Relaxed surfaces of PrTe2Cs2Br (P-3m1)

Miller indices refer to the conventional cell with roughly a = 4.8 Å, c = 13.2 Å. A slab's termination, or an adsorbate's site, needn't be the most stable one. Unless it was free, the lattice is the bulk crystal's, which may come from another functional.

A (01-12) slab (5 Br, 10 Cs, 5 Pr and 10 Te atoms), relaxed in r2SCAN+rVV10:
30
Lattice="4.7164 0 0 0 15.696 0 0 0 30.8435" pbc="T T F"
Cs 2.358 8.19 8.083
Br 0 5.443 8.215
Cs 2.358 2.758 8.309
Te 0 11.302 8.272
Te 0 15.523 8.834
Pr 2.358 13.301 8.91
Br 2.358 7.711 11.655
Cs 0 5.068 11.75
Cs 0 10.344 11.924
Te 2.358 13.391 11.989
Pr 0 15.637 12.047
Te 2.358 2.112 12.181
Cs 2.358 7.305 15.194
Te 0 15.624 15.274
Pr 2.358 2.126 15.422
Br 0 9.974 15.422
Te 0 4.323 15.57
Cs 2.358 12.643 15.649
Te 2.358 2.139 18.662
Pr 0 4.311 18.796
Te 2.358 6.557 18.855
Cs 0 9.604 18.92
Cs 0 14.879 19.093
Br 2.358 12.236 19.188
Pr 2.358 6.647 21.934
Te 0 4.424 22.01
Cs 2.358 1.494 22.535
Te 0 8.646 22.571
Br 0 14.505 22.629
Cs 2.358 11.758 22.761

A (01-13) slab (10 Br, 20 Cs, 10 Pr and 20 Te atoms), relaxed in r2SCAN+rVV10 with the first 24 atoms held:
60
Lattice="9.4328 0 0 -2.3582 18.1598 0 0 0 31.4526" pbc="T T F"
Te 2.358 2.204 13.08
Te 7.075 2.204 13.08
Pr 0 0 13.25
Pr 4.716 0 13.25
Te 0 15.956 13.42
Te 4.716 15.956 13.42
Cs 2.358 13.065 14.219
Cs 7.075 13.065 14.219
Br 0 10.458 14.757
Br 4.716 10.458 14.757
Cs 2.358 7.851 15.296
Cs 7.075 7.851 15.296
Te 0 4.96 16.094
Te 4.716 4.96 16.094
Pr 2.358 2.756 16.265
Pr 7.075 2.756 16.265
Te 0 0.552 16.435
Te 4.716 0.552 16.435
Cs 0 15.821 17.234
Cs 4.716 15.821 17.234
Br 2.358 13.214 17.772
Br 7.075 13.214 17.772
Cs 0 10.607 18.31
Cs 4.716 10.607 18.31
Cs 2.359 6.985 8.125
Br 0.048 4.611 8.684
Br 4.669 4.609 8.685
Cs 2.357 2.046 9.135
Cs 7.076 2.136 9.117
Te 2.368 17.48 10.079
Te 7.065 17.479 10.082
Te 2.355 13.204 10.33
Te 7.078 13.228 10.329
Pr 0.004 15.314 10.451
Pr 4.713 15.308 10.452
Cs -0.049 10.324 11.161
Cs 4.765 10.326 11.161
Br 2.359 7.732 11.576
Br 7.074 7.746 11.77
Cs -0.031 5.104 12.174
Cs 4.747 5.104 12.174
Te 7.075 7.636 18.935
Te 2.358 7.651 18.95
Pr 0.017 5.435 19.289
Pr 4.699 5.435 19.29
Te 2.358 3.265 19.447
Te 7.075 3.247 19.499
Cs 0.049 0.416 20.231
Cs 4.668 0.416 20.231
Br -0.001 15.997 20.83
Br 4.717 16.077 20.864
Cs 2.371 13.393 21.446
Cs 7.061 13.393 21.448
Pr 2.357 8.313 21.949
Pr 7.076 8.321 21.92
Te 0.004 10.421 22.098
Te 4.713 10.416 22.101
Te 0.008 6.162 22.402
Te 4.708 6.163 22.401
Cs 7.074 3.606 23.291

A (01-11) slab (8 Br, 16 Cs, 8 Pr and 16 Te atoms), relaxed in r2SCAN+rVV10 with the first 22 atoms held:
48
Lattice="9.4328 0 0 -2.3582 14.0112 0 0 0 32.0084" pbc="T T F"
Cs 0 10.185 12.733
Cs 4.716 10.185 12.733
Te 2.358 13.139 13.256
Te 7.075 13.139 13.256
Pr 2.358 1.191 14.051
Pr 7.075 1.191 14.051
Te 0 3.253 14.845
Te 4.716 3.253 14.845
Cs 2.358 6.207 15.369
Cs 7.075 6.207 15.369
Br 0 8.792 16.004
Br 4.716 8.792 16.004
Cs 2.358 11.376 16.64
Cs 7.075 11.376 16.64
Te 2.358 0.319 17.163
Te 7.075 0.319 17.163
Pr 0 2.381 17.958
Pr 4.716 2.381 17.958
Te 2.358 4.444 18.752
Te 7.075 4.444 18.752
Cs 0 7.398 19.276
Cs 4.716 7.398 19.276
Br 0.003 6.786 8.035
Cs 2.308 9.22 8.594
Cs 7.125 9.216 8.591
Te -0.002 12.085 9.334
Te 4.719 12.074 9.333
Pr 2.362 13.923 10.317
Pr 7.071 13.931 10.317
Te 2.361 2.028 10.944
Te 7.071 2.031 10.94
Cs 0.001 5.035 11.03
Cs 4.716 4.926 11.322
Br 2.408 7.614 11.928
Br 7.025 7.613 11.928
Br 2.308 9.97 20.08
Br 7.125 9.971 20.08
Cs 0.001 12.657 20.687
Cs 4.716 12.548 20.978
Te 0.003 1.542 21.068
Te 4.713 1.544 21.064
Pr 2.355 3.66 21.691
Pr 7.078 3.653 21.691
Te -0.002 5.509 22.675
Te 4.719 5.498 22.674
Cs 2.409 8.364 23.415
Cs 7.024 8.367 23.417
Br 4.713 10.797 23.974

A (01-13) slab (10 Br, 20 Cs, 10 Pr and 20 Te atoms), relaxed in r2SCAN+rVV10 with the first 30 atoms held:
60
Lattice="9.4328 0 0 -2.3582 18.1598 0 0 0 31.4526" pbc="T T F"
Te 2.358 2.204 12.542
Te 7.075 2.204 12.542
Pr 0 0 12.712
Pr 4.716 0 12.712
Te 0 15.956 12.882
Te 4.716 15.956 12.882
Cs 2.358 13.065 13.681
Cs 7.075 13.065 13.681
Br 0 10.458 14.219
Br 4.716 10.458 14.219
Cs 2.358 7.851 14.757
Cs 7.075 7.851 14.757
Te 0 4.96 15.556
Te 4.716 4.96 15.556
Pr 2.358 2.756 15.726
Pr 7.075 2.756 15.726
Te 0 0.552 15.896
Te 4.716 0.552 15.896
Cs 0 15.821 16.695
Cs 4.716 15.821 16.695
Br 2.358 13.214 17.234
Br 7.075 13.214 17.234
Cs 0 10.607 17.772
Cs 4.716 10.607 17.772
Te 2.358 7.716 18.571
Te 7.075 7.716 18.571
Pr 0 5.512 18.741
Pr 4.716 5.512 18.741
Te 2.358 3.308 18.911
Te 7.075 3.308 18.911
Br 0.001 4.449 8.209
Cs 2.329 2.034 8.641
Cs 7.105 2.036 8.641
Te 2.36 17.487 9.53
Te 7.074 17.486 9.533
Te 2.355 13.22 9.818
Te 7.078 13.22 9.817
Pr 0.001 15.292 9.916
Pr 4.716 15.29 9.916
Cs 0 10.184 10.475
Cs 4.717 10.253 10.513
Br 2.411 7.689 11.246
Br 7.022 7.688 11.246
Cs 0 5.144 11.609
Cs 4.716 5.114 11.747
Cs 0 0.398 19.706
Cs 4.716 0.368 19.844
Br -0.053 15.983 20.206
Br 4.769 15.984 20.206
Cs 7.074 13.419 20.94
Cs 2.358 13.488 20.978
Pr 2.357 8.38 21.537
Pr 7.075 8.382 21.537
Te 0.003 10.452 21.635
Te 4.713 10.452 21.636
Te -0.001 6.185 21.923
Te 4.717 6.186 21.92
Cs 2.388 3.478 22.812
Cs 7.045 3.477 22.812
Br 4.715 1.063 23.244

A (0001) slab (2 Br, 4 Cs, 2 Pr and 4 Te atoms), relaxed in r2SCAN+rVV10 with the first 6 atoms held:
12
Lattice="4.7164 0 0 0 8.169 0 0 0 29.7826" pbc="T T F"
Cs 0 2.723 12.764
Cs 2.358 6.808 12.764
Te 2.358 1.362 15.437
Te 0 5.446 15.437
Pr 0 0 17.178
Pr 2.358 4.085 17.178
Cs 2.358 1.433 8.576
Br 0 8.142 10.437
Br 2.358 4.103 10.496
Te 0 2.704 18.907
Te 2.358 6.827 18.935
Cs 0 5.408 21.223

A (0001) slab (2 Br, 4 Cs, 2 Pr and 4 Te atoms), relaxed in r2SCAN+rVV10:
12
Lattice="4.7164 0 0 0 8.169 0 0 0 29.7826" pbc="T T F"
Br 0 0.03 8.616
Cs 0 2.767 10.481
Cs 2.358 6.738 10.493
Te 2.358 1.395 13.108
Te 0 5.412 13.2
Pr 0 0.011 14.85
Pr 2.358 4.074 14.932
Te 2.358 6.842 16.583
Te 0 2.689 16.675
Cs 2.358 1.317 19.302
Cs 0 5.516 19.29
Br 2.358 4.054 21.166

A (01-12) slab (7 Br, 14 Cs, 7 Pr and 14 Te atoms), relaxed in r2SCAN+rVV10 with the first 8 atoms held:
42
Lattice="4.7164 0 0 0 15.696 0 0 0 37.8189" pbc="T T F"
Te 0 4.321 15.678
Te 2.358 2.056 18.653
Pr 0 4.252 18.909
Cs 0 9.438 18.937
Br 2.358 12.1 18.909
Cs 0 14.761 18.882
Te 2.358 6.447 19.166
Te 0 4.182 22.141
Cs 2.358 8.262 8.195
Cs 2.358 2.856 8.307
Br 0 5.533 8.308
Te 0 11.364 8.262
Pr 2.358 13.382 8.83
Te 0 15.608 8.756
Br 2.358 7.799 11.804
Cs 0 5.161 11.851
Cs 0 10.43 11.94
Te 2.358 13.484 11.895
Pr 0 0.031 11.97
Te 2.358 2.196 12.172
Te 0 15.637 15.186
Pr 2.358 2.135 15.428
Cs 2.358 7.291 15.385
Br 0 9.956 15.449
Cs 2.358 12.629 15.475
Cs 2.358 11.571 22.344
Cs 2.358 1.212 22.434
Pr 2.358 6.368 22.391
Br 0 14.243 22.369
Te 0 8.562 22.633
Te 2.358 6.307 25.647
Pr 0 8.472 25.849
Te 2.358 10.715 25.924
Cs 0 13.77 25.879
Br 2.358 0.704 26.015
Cs 0 3.342 25.968
Pr 2.358 10.818 28.989
Te 0 8.591 29.063
Br 0 2.97 29.511
Cs 2.358 5.648 29.512
Cs 2.358 0.241 29.623
Te 0 12.836 29.557
